Relaxed structures: amorphous Zr0.9Ge0.1O2 on GaN

The learned potential PET-MAD made the insulator by melting and quenching. DFT then relaxed each cell, the stacks only partly.

A periodic stack with two interfaces, and hydrogen caps where the channel is cut (Ga120Ge4H18N120O81Zr32), relaxed in r2SCAN:
375
Lattice="9.5674 5.5237 0 -9.5674 5.5237 0 0 0 44.7735" pbc="T T T"
Ga -6.371 5.536 0.017
Ga 6.376 5.547 0.026
Ga 3.185 5.565 0.02
Ga -1.572 8.297 -0.002
Ga -1.562 2.792 0.101
Ga -0.016 5.558 0.064
Ga 1.618 8.313 0.075
N 0.051 1.847 0.626
N 3.207 1.868 0.647
N -4.773 4.636 0.646
N 4.783 4.623 0.618
N 8 4.641 0.58
N -7.986 4.652 0.635
N -3.184 7.402 0.647
N -3.177 1.856 0.659
N -1.619 4.638 0.662
N 1.609 4.634 0.655
N 0.016 7.399 0.67
N 3.243 7.387 0.66
Ga -3.194 1.844 2.602
Ga 0.015 1.835 2.584
Ga 3.192 1.846 2.588
Ga -7.979 4.617 2.588
Ga -4.782 4.607 2.59
Ga -1.603 4.611 2.606
Ga 1.599 4.604 2.598
Ga 4.781 4.603 2.587
Ga 7.983 4.61 2.567
Ga -3.191 7.368 2.59
Ga 0.001 7.37 2.606
Ga 3.201 7.366 2.599
N 0 0 3.237
N -4.784 2.762 3.237
N -1.595 2.762 3.237
N 1.595 2.762 3.237
N 4.784 2.762 3.237
N -6.378 5.524 3.237
N -3.189 5.524 3.237
N 0 5.524 3.237
N 3.189 5.524 3.237
N 6.378 5.524 3.237
N -1.595 8.286 3.237
N 1.595 8.286 3.237
Ga 0 0 5.194
Ga -4.784 2.762 5.194
Ga -1.595 2.762 5.194
Ga 1.595 2.762 5.194
Ga 4.784 2.762 5.194
Ga -6.378 5.524 5.194
Ga -3.189 5.524 5.194
Ga 0 5.524 5.194
Ga 3.189 5.524 5.194
Ga 6.378 5.524 5.194
Ga -1.595 8.286 5.194
Ga 1.595 8.286 5.194
N -3.189 1.841 5.835
N 0 1.841 5.835
N 3.189 1.841 5.835
N -7.973 4.603 5.835
N -4.784 4.603 5.835
N -1.595 4.603 5.835
N 1.595 4.603 5.835
N 4.784 4.603 5.835
N 7.973 4.603 5.835
N -3.189 7.365 5.835
N 0 7.365 5.835
N 3.189 7.365 5.835
Ga -3.189 1.841 7.792
Ga 0 1.841 7.792
Ga 3.189 1.841 7.792
Ga -7.973 4.603 7.792
Ga -4.784 4.603 7.792
Ga -1.595 4.603 7.792
Ga 1.595 4.603 7.792
Ga 4.784 4.603 7.792
Ga 7.973 4.603 7.792
Ga -3.189 7.365 7.792
Ga 0 7.365 7.792
Ga 3.189 7.365 7.792
N 0 0 8.432
N -4.784 2.762 8.432
N -1.595 2.762 8.432
N 1.595 2.762 8.432
N 4.784 2.762 8.432
N -6.378 5.524 8.432
N -3.189 5.524 8.432
N 0 5.524 8.432
N 3.189 5.524 8.432
N 6.378 5.524 8.432
N -1.595 8.286 8.432
N 1.595 8.286 8.432
Ga 0 0 10.389
Ga -4.784 2.762 10.389
Ga -1.595 2.762 10.389
Ga 1.595 2.762 10.389
Ga 4.784 2.762 10.389
Ga -6.378 5.524 10.389
Ga -3.189 5.524 10.389
Ga 0 5.524 10.389
Ga 3.189 5.524 10.389
Ga 6.378 5.524 10.389
Ga -1.595 8.286 10.389
Ga 1.595 8.286 10.389
N -3.189 1.841 11.029
N 0 1.841 11.029
N 3.189 1.841 11.029
N -7.973 4.603 11.029
N -4.784 4.603 11.029
N -1.595 4.603 11.029
N 1.595 4.603 11.029
N 4.784 4.603 11.029
N 7.973 4.603 11.029
N -3.189 7.365 11.029
N 0 7.365 11.029
N 3.189 7.365 11.029
H -3.189 1.841 12.049
H 0 1.841 12.049
H 3.189 1.841 12.049
H -7.973 4.603 12.049
H -1.595 4.603 12.049
H 4.784 4.603 12.049
H -3.189 7.365 12.049
H 0 7.365 12.049
H 3.189 7.365 12.049
H -3.189 1.841 16.009
H 0 1.841 16.009
H 3.189 1.841 16.009
H -7.973 4.603 16.009
H -1.595 4.603 16.009
H 4.784 4.603 16.009
H -3.189 7.365 16.009
H 0 7.365 16.009
H 3.189 7.365 16.009
N -3.189 1.841 17.029
N 0 1.841 17.029
N 3.189 1.841 17.029
N -7.973 4.603 17.029
N -4.784 4.603 17.029
N -1.595 4.603 17.029
N 1.595 4.603 17.029
N 4.784 4.603 17.029
N 7.973 4.603 17.029
N -3.189 7.365 17.029
N 0 7.365 17.029
N 3.189 7.365 17.029
Ga 0 0 17.669
Ga -4.784 2.762 17.669
Ga -1.595 2.762 17.669
Ga 1.595 2.762 17.669
Ga 4.784 2.762 17.669
Ga -6.378 5.524 17.669
Ga -3.189 5.524 17.669
Ga 0 5.524 17.669
Ga 3.189 5.524 17.669
Ga 6.378 5.524 17.669
Ga -1.595 8.286 17.669
Ga 1.595 8.286 17.669
N 0 0 19.626
N -4.784 2.762 19.626
N -1.595 2.762 19.626
N 1.595 2.762 19.626
N 4.784 2.762 19.626
N -6.378 5.524 19.626
N -3.189 5.524 19.626
N 0 5.524 19.626
N 3.189 5.524 19.626
N 6.378 5.524 19.626
N -1.595 8.286 19.626
N 1.595 8.286 19.626
Ga -3.189 1.841 20.266
Ga 0 1.841 20.266
Ga 3.189 1.841 20.266
Ga -7.973 4.603 20.266
Ga -4.784 4.603 20.266
Ga -1.595 4.603 20.266
Ga 1.595 4.603 20.266
Ga 4.784 4.603 20.266
Ga 7.973 4.603 20.266
Ga -3.189 7.365 20.266
Ga 0 7.365 20.266
Ga 3.189 7.365 20.266
N -3.189 1.841 22.223
N 0 1.841 22.223
N 3.189 1.841 22.223
N -7.973 4.603 22.223
N -4.784 4.603 22.223
N -1.595 4.603 22.223
N 1.595 4.603 22.223
N 4.784 4.603 22.223
N 7.973 4.603 22.223
N -3.189 7.365 22.223
N 0 7.365 22.223
N 3.189 7.365 22.223
Ga 0 0 22.863
Ga -4.784 2.762 22.863
Ga -1.595 2.762 22.863
Ga 1.595 2.762 22.863
Ga 4.784 2.762 22.863
Ga -6.378 5.524 22.863
Ga -3.189 5.524 22.863
Ga 0 5.524 22.863
Ga 3.189 5.524 22.863
Ga 6.378 5.524 22.863
Ga -1.595 8.286 22.863
Ga 1.595 8.286 22.863
N 0 0 24.82
N -4.784 2.762 24.82
N -1.595 2.762 24.82
N 1.595 2.762 24.82
N 4.784 2.762 24.82
N -6.378 5.524 24.82
N -3.189 5.524 24.82
N 0 5.524 24.82
N 3.189 5.524 24.82
N 6.378 5.524 24.82
N -1.595 8.286 24.82
N 1.595 8.286 24.82
Ga 4.789 4.592 25.448
Ga 6.374 7.359 25.44
Ga 0.002 1.828 25.466
Ga -4.785 4.615 25.475
Ga -1.598 4.597 25.46
Ga 1.587 4.594 25.454
Ga -6.373 7.364 25.481
Ga -3.188 7.371 25.459
Ga -0.011 7.36 25.48
Ga 3.181 7.377 25.457
Ga -1.589 10.124 25.483
Ga 1.59 10.123 25.516
N -0.003 1.786 27.398
N -1.62 4.549 27.416
N -4.779 4.633 27.426
N 1.579 4.573 27.401
N 4.779 4.562 27.389
N -6.37 7.349 27.431
N -0.063 7.31 27.425
N 6.349 7.323 27.363
N -3.191 7.369 27.392
N 3.156 7.379 27.403
N -1.598 10.105 27.438
N 1.573 10.089 27.516
Ga 3.19 5.518 27.905
Ga -1.62 2.684 27.99
Ga -0.034 5.458 28.045
Ga 6.358 5.499 28.014
Ga -3.157 5.554 28.025
Ga 4.782 8.272 28.004
Ga 1.579 2.725 28.056
Ga -6.388 5.521 28.105
Ga -4.773 8.248 28.083
Ga 1.533 8.214 28.125
Ga -1.631 8.27 28.104
Ga -0.037 11.023 28.151
O -1.582 2.413 29.8
O -4.652 2.969 29.784
O 3.257 5.517 29.752
O 1.556 2.447 29.851
O 0.011 5.068 29.888
O 6.265 5.475 29.866
O -3.04 5.783 29.909
O 1.184 7.81 29.899
O -4.524 8.317 29.941
O -6.304 5.569 29.991
O -1.757 8.331 29.964
O -0.151 10.901 30.053
Zr -4.624 4.606 30.815
Zr 4.646 4.554 30.961
Zr 1.601 5.903 30.972
Ge -2.915 7.375 31.069
Zr 1.578 0.968 31.153
Zr -0.939 3.696 31.246
Zr 7.665 6.208 31.233
Zr -0.027 8.822 31.433
O -0.242 1.867 31.922
O -2.784 3.481 31.948
O 1.51 10.095 31.979
O 2.92 4.729 32.105
O -4.079 6.305 32.096
O -1.313 7.154 32.056
O -1.552 10.045 32.217
O 5.554 5.944 32.261
O 1.432 7.323 32.332
O -3.778 8.704 32.304
O -5.399 3.793 32.425
O 0.392 4.82 32.475
O 2.585 2.046 32.603
Zr 5.418 7.904 33.252
O 7.395 6.602 33.558
Zr -5.207 7.143 33.577
Zr 2.439 9.08 33.647
Zr 1.927 3.785 33.79
Zr 6.371 4.537 33.792
Zr -0.096 6.572 33.806
O 0.281 8.622 33.842
O 3.654 7.547 34.102
O 4.251 3.729 34.192
O -6.193 5.493 34.258
O 0.108 2.989 34.405
Ge -0.671 1.468 34.466
O -9.116 5.668 34.5
O -1.882 5.981 34.515
O 1.447 5.507 34.885
O -3.488 2.922 35.013
O -2.061 9.011 35.081
O 2.632 2.434 35.426
O -4.328 7.237 35.501
O 5.48 5.235 35.677
O 1.991 9.366 35.68
Zr -0.011 9.58 35.781
Zr -2.319 7.08 36.01
O -0.175 7.335 35.992
O -1.489 1.046 36.056
Zr -6.991 5.905 36.13
Zr 4.244 3.49 36.326
Zr 5.992 7.079 36.367
Zr 1.389 6.241 36.896
O -8.727 5.72 37.119
O -5.558 5.212 37.305
O 2.835 4.706 37.378
O 4.43 7.426 37.549
O -2.458 5.952 37.737
O -3.701 8.339 37.736
O -0.984 9.671 37.665
O 0.214 5.073 37.882
Zr -0.842 0.919 37.999
O 3.33 2.172 38.027
O -2.406 2.659 37.975
O 0.213 2.524 38.318
O 1.318 7.693 38.297
O 6.587 5.822 38.497
Zr -4.472 6.25 38.456
Zr 1.882 3.468 38.759
Zr -1.519 4.359 38.931
Zr -2.494 9.447 38.877
O -3.763 4.399 39.209
Zr 5.345 7.798 39.21
Ge 0.622 7.854 39.861
O -1.138 7.967 39.996
O 0.331 4.085 40.249
O 8.653 5.757 40.216
O -5.502 3.389 40.521
O 1.725 1.061 40.608
O 3.082 3.75 40.638
O -4.652 6.477 40.629
O 1.241 9.339 40.621
O -2.647 2.727 40.684
O 6.163 3.559 40.702
O -2.068 5.459 40.659
O 4.731 6.367 40.661
O 1.56 6.67 40.828
Ge -8.965 5.352 41.103
Zr -3.847 4.417 41.381
Zr -2.572 7.276 41.564
Zr 4.732 4.647 41.664
Zr 1.272 4.715 41.831
Zr -6.331 7.233 41.784
Zr -1.993 1.245 41.878
Zr 3.2 7.7 41.859
O -0.148 0.126 42.712
O -4.646 2.942 42.903
O 4.734 2.875 42.884
O 1.837 2.954 42.913
O 3.197 5.648 42.864
O 6.271 5.583 42.903
O -3.319 5.733 42.91
O -0.002 5.431 43.041
O -6.366 5.731 42.97
O -1.627 8.136 42.966
O -1.488 2.597 43.074
O 1.945 8.426 43.092
Ga 0.029 0.03 44.671
Ga -4.739 2.813 44.761
Ga 1.627 2.799 44.758
Ga 4.793 2.774 44.768
Ga -3.196 5.571 44.757

A periodic stack with two interfaces, and hydrogen caps where the channel is cut (Ga120Ge4H18N120O81Zr32), relaxed in r2SCAN:
375
Lattice="9.5674 5.5237 0 -9.5674 5.5237 0 0 0 44.9819" pbc="T T T"
Ga -0.017 11.035 0.021
Ga -1.593 8.254 0.068
Ga 3.169 5.516 0.288
Ga -4.762 8.229 0.277
N -7.958 4.617 0.613
N -4.792 4.569 0.626
N -1.618 4.563 0.611
N 1.578 4.568 0.592
N 4.798 4.585 0.592
N -6.368 7.308 0.582
N 0.011 7.324 0.633
N 3.189 7.359 0.624
N -0.003 1.824 0.681
N -3.194 7.285 0.659
N 6.405 7.34 0.665
N -1.598 10.107 0.693
Ga -3.177 1.847 2.584
Ga -0.013 1.837 2.595
Ga -7.968 4.613 2.558
Ga -4.784 4.607 2.556
Ga -1.605 4.593 2.553
Ga 1.567 4.59 2.595
Ga 4.804 4.61 2.639
Ga 7.978 4.607 2.604
Ga -6.396 7.338 2.582
Ga -3.172 7.337 2.619
Ga 0.007 7.357 2.575
Ga 3.19 7.392 2.607
N 0 0 3.237
N -4.784 2.762 3.237
N -1.595 2.762 3.237
N 1.595 2.762 3.237
N 4.784 2.762 3.237
N -6.378 5.524 3.237
N -3.189 5.524 3.237
N 0 5.524 3.237
N 3.189 5.524 3.237
N 6.378 5.524 3.237
N -1.595 8.286 3.237
N 1.595 8.286 3.237
Ga 0 0 5.194
Ga -4.784 2.762 5.194
Ga -1.595 2.762 5.194
Ga 1.595 2.762 5.194
Ga 4.784 2.762 5.194
Ga -6.378 5.524 5.194
Ga -3.189 5.524 5.194
Ga 0 5.524 5.194
Ga 3.189 5.524 5.194
Ga 6.378 5.524 5.194
Ga -1.595 8.286 5.194
Ga 1.595 8.286 5.194
N -3.189 1.841 5.835
N 0 1.841 5.835
N 3.189 1.841 5.835
N -7.973 4.603 5.835
N -4.784 4.603 5.835
N -1.595 4.603 5.835
N 1.595 4.603 5.835
N 4.784 4.603 5.835
N 7.973 4.603 5.835
N -3.189 7.365 5.835
N 0 7.365 5.835
N 3.189 7.365 5.835
Ga -3.189 1.841 7.792
Ga 0 1.841 7.792
Ga 3.189 1.841 7.792
Ga -7.973 4.603 7.792
Ga -4.784 4.603 7.792
Ga -1.595 4.603 7.792
Ga 1.595 4.603 7.792
Ga 4.784 4.603 7.792
Ga 7.973 4.603 7.792
Ga -3.189 7.365 7.792
Ga 0 7.365 7.792
Ga 3.189 7.365 7.792
N 0 0 8.432
N -4.784 2.762 8.432
N -1.595 2.762 8.432
N 1.595 2.762 8.432
N 4.784 2.762 8.432
N -6.378 5.524 8.432
N -3.189 5.524 8.432
N 0 5.524 8.432
N 3.189 5.524 8.432
N 6.378 5.524 8.432
N -1.595 8.286 8.432
N 1.595 8.286 8.432
Ga 0 0 10.389
Ga -4.784 2.762 10.389
Ga -1.595 2.762 10.389
Ga 1.595 2.762 10.389
Ga 4.784 2.762 10.389
Ga -6.378 5.524 10.389
Ga -3.189 5.524 10.389
Ga 0 5.524 10.389
Ga 3.189 5.524 10.389
Ga 6.378 5.524 10.389
Ga -1.595 8.286 10.389
Ga 1.595 8.286 10.389
N -3.189 1.841 11.029
N 0 1.841 11.029
N 3.189 1.841 11.029
N -7.973 4.603 11.029
N -4.784 4.603 11.029
N -1.595 4.603 11.029
N 1.595 4.603 11.029
N 4.784 4.603 11.029
N 7.973 4.603 11.029
N -3.189 7.365 11.029
N 0 7.365 11.029
N 3.189 7.365 11.029
H -3.189 1.841 12.049
H 0 1.841 12.049
H 3.189 1.841 12.049
H -7.973 4.603 12.049
H -1.595 4.603 12.049
H 4.784 4.603 12.049
H -3.189 7.365 12.049
H 0 7.365 12.049
H 3.189 7.365 12.049
H -3.189 1.841 16.009
H 0 1.841 16.009
H 3.189 1.841 16.009
H -7.973 4.603 16.009
H -1.595 4.603 16.009
H 4.784 4.603 16.009
H -3.189 7.365 16.009
H 0 7.365 16.009
H 3.189 7.365 16.009
N -3.189 1.841 17.029
N 0 1.841 17.029
N 3.189 1.841 17.029
N -7.973 4.603 17.029
N -4.784 4.603 17.029
N -1.595 4.603 17.029
N 1.595 4.603 17.029
N 4.784 4.603 17.029
N 7.973 4.603 17.029
N -3.189 7.365 17.029
N 0 7.365 17.029
N 3.189 7.365 17.029
Ga 0 0 17.669
Ga -4.784 2.762 17.669
Ga -1.595 2.762 17.669
Ga 1.595 2.762 17.669
Ga 4.784 2.762 17.669
Ga -6.378 5.524 17.669
Ga -3.189 5.524 17.669
Ga 0 5.524 17.669
Ga 3.189 5.524 17.669
Ga 6.378 5.524 17.669
Ga -1.595 8.286 17.669
Ga 1.595 8.286 17.669
N 0 0 19.626
N -4.784 2.762 19.626
N -1.595 2.762 19.626
N 1.595 2.762 19.626
N 4.784 2.762 19.626
N -6.378 5.524 19.626
N -3.189 5.524 19.626
N 0 5.524 19.626
N 3.189 5.524 19.626
N 6.378 5.524 19.626
N -1.595 8.286 19.626
N 1.595 8.286 19.626
Ga -3.189 1.841 20.266
Ga 0 1.841 20.266
Ga 3.189 1.841 20.266
Ga -7.973 4.603 20.266
Ga -4.784 4.603 20.266
Ga -1.595 4.603 20.266
Ga 1.595 4.603 20.266
Ga 4.784 4.603 20.266
Ga 7.973 4.603 20.266
Ga -3.189 7.365 20.266
Ga 0 7.365 20.266
Ga 3.189 7.365 20.266
N -3.189 1.841 22.223
N 0 1.841 22.223
N 3.189 1.841 22.223
N -7.973 4.603 22.223
N -4.784 4.603 22.223
N -1.595 4.603 22.223
N 1.595 4.603 22.223
N 4.784 4.603 22.223
N 7.973 4.603 22.223
N -3.189 7.365 22.223
N 0 7.365 22.223
N 3.189 7.365 22.223
Ga 0 0 22.863
Ga -4.784 2.762 22.863
Ga -1.595 2.762 22.863
Ga 1.595 2.762 22.863
Ga 4.784 2.762 22.863
Ga -6.378 5.524 22.863
Ga -3.189 5.524 22.863
Ga 0 5.524 22.863
Ga 3.189 5.524 22.863
Ga 6.378 5.524 22.863
Ga -1.595 8.286 22.863
Ga 1.595 8.286 22.863
N 0 0 24.82
N -4.784 2.762 24.82
N -1.595 2.762 24.82
N 1.595 2.762 24.82
N 4.784 2.762 24.82
N -6.378 5.524 24.82
N -3.189 5.524 24.82
N 0 5.524 24.82
N 3.189 5.524 24.82
N 6.378 5.524 24.82
N -1.595 8.286 24.82
N 1.595 8.286 24.82
Ga 3.184 1.849 25.449
Ga 4.789 4.612 25.446
Ga -3.192 1.847 25.517
Ga -0.006 1.846 25.488
Ga -7.982 4.619 25.461
Ga -4.784 4.595 25.485
Ga -1.589 4.604 25.478
Ga 1.589 4.607 25.482
Ga 7.971 4.604 25.491
Ga -3.176 7.368 25.461
Ga -0.007 7.367 25.456
Ga 3.199 7.368 25.466
N -0.024 1.878 27.437
N 3.187 1.888 27.376
N -4.789 4.597 27.443
N -1.586 4.634 27.432
N 1.568 4.637 27.436
N 4.796 4.64 27.367
N -8.004 4.668 27.409
N -3.15 7.382 27.411
N -0.007 7.403 27.388
N 3.202 7.391 27.41
N -3.198 1.871 27.517
N 7.96 4.619 27.453
Ga 4.8 2.798 27.94
Ga 1.598 8.329 27.938
Ga -3.188 5.539 28.023
Ga 3.185 5.542 28.03
Ga -6.398 5.572 28.02
Ga -0.028 0.044 28.102
Ga -1.596 2.819 28.123
Ga 1.603 2.79 28.073
Ga 6.359 5.528 28.104
Ga -0.003 5.584 28.089
Ga -1.573 8.306 28.103
Ga 4.751 8.295 28.182
O 3.353 5.368 29.813
O -6.32 5.653 29.824
O -4.631 8.28 29.767
O 1.546 8.367 29.759
O -0.346 0.27 29.944
O 1.446 2.677 29.886
O -3.202 5.603 29.894
O -0.241 5.91 29.911
O -1.603 3.049 30.016
O 6.307 5.4 29.988
O -1.303 8.461 30.002
O 4.641 8.158 30.076
Ge 0.194 7.542 30.778
Zr -4.859 6.47 30.889
Zr 0.035 2.065 31.051
Zr 4.4 4.355 31.05
Zr 7.933 4.72 31.238
Zr -1.854 4.916 31.323
Zr 2.924 8.7 31.422
Zr 5.989 7.394 31.525
O 1.688 6.945 31.695
O 0.389 9.283 31.792
O -5.318 4.744 31.892
O -1.707 1.099 31.991
O 4.178 2.524 32.102
O -0.768 6.644 32.201
O -2.955 3.545 32.337
O -0.175 3.823 32.278
O 5.848 5.167 32.41
O -3.262 6.168 32.523
O 3.038 4.706 32.571
O 4.272 7.545 32.692
O 0.68 1.043 32.842
Zr 1.153 5.403 32.995
O -1.515 9.435 33.339
O 2.499 9.474 33.36
Zr 0.681 10.114 33.644
Zr -4.905 5.01 33.836
Zr -2.03 7.207 33.845
Zr 3.665 3.116 33.999
O -5.912 6.557 34.133
O 1.627 3.648 34.295
O 1.847 6.828 34.268
Zr 0.152 2.327 34.402
O -3.689 8.453 34.381
Zr 6.56 5.017 34.483
O -0.496 5.825 34.63
Zr 3.841 7.091 34.742
O 4.334 5.035 34.989
O -3.32 5.865 35.124
O 5.917 6.965 35.188
O 8.326 6.086 35.256
O -5.381 3.596 35.405
O 0.441 9.095 35.405
O 1.286 1.218 35.532
O -1.263 3.318 35.542
Zr 0.732 7.034 36.034
O -1.579 7.479 35.973
O 3.945 2.739 36.161
O 6.805 4.246 36.381
Zr -1.829 5.214 36.432
O 2.763 6.575 36.505
Zr -2.273 1.923 36.639
Zr -3.611 7.875 36.571
O 1.896 3.686 37.03
O -3.296 3.781 37.147
Ge -5.045 4.156 37.083
Zr 3.652 4.735 37.116
Zr -0.665 9.775 37.108
Zr 2.328 1.538 37.17
O -5.618 5.787 37.235
O -0.063 5.563 37.361
O 0.501 8.154 37.793
O -8.822 5.556 37.909
O -2.979 6.47 37.939
O 5.052 6.095 37.967
O 7.796 5.996 38.053
O -0.79 2.848 38.198
O 3.738 8.658 38.188
O 5.151 3.365 38.356
Zr 0.856 4.119 38.748
O -1.706 8.962 38.757
O 2.673 5.323 38.92
O 1.679 2.208 39.002
Zr 6.308 5.05 39.195
Zr -0.166 1.215 39.356
Zr 3.558 7.16 39.424
Zr -0.132 7.557 39.663
Zr -3.512 7.38 39.787
O 0.117 5.46 40.117
O 1.813 7.776 40.283
O 5.12 6.449 40.521
O 7.714 6.064 40.664
O -1.866 6.721 40.678
O 6.231 3.696 40.823
O -4.658 6.184 40.774
O -0.214 2.886 40.902
O -5.767 3.65 40.979
O -8.566 6.06 41.047
O -0.16 9.117 40.989
O -3.076 3.785 41.094
Zr -1.257 4.817 41.56
Zr 1.865 9.549 41.609
Ge -4.623 4.76 41.861
Zr 6.339 7.378 41.876
Zr -1.78 9.814 42.03
Ge 0.251 1.698 42.266
O -6.157 5.161 42.975
O -3.274 5.31 43.036
O -1.401 2.515 43.066
O -0.244 5.351 43.111
O 6.499 5.626 43.123
O 1.54 2.443 43.172
O -4.481 2.608 43.191
O 9.36 5.595 43.167
O 1.599 8.456 43.165
O -1.9 8.393 43.309
Ga -6.348 5.435 44.796
Ga -1.572 2.719 44.924
Ga -3.211 5.445 44.862
Ga -0.054 5.502 44.892
Ga 6.439 5.535 44.945
Ga 1.568 8.294 44.94
Ga 1.572 2.696 44.95
Ga 4.823 8.258 44.966
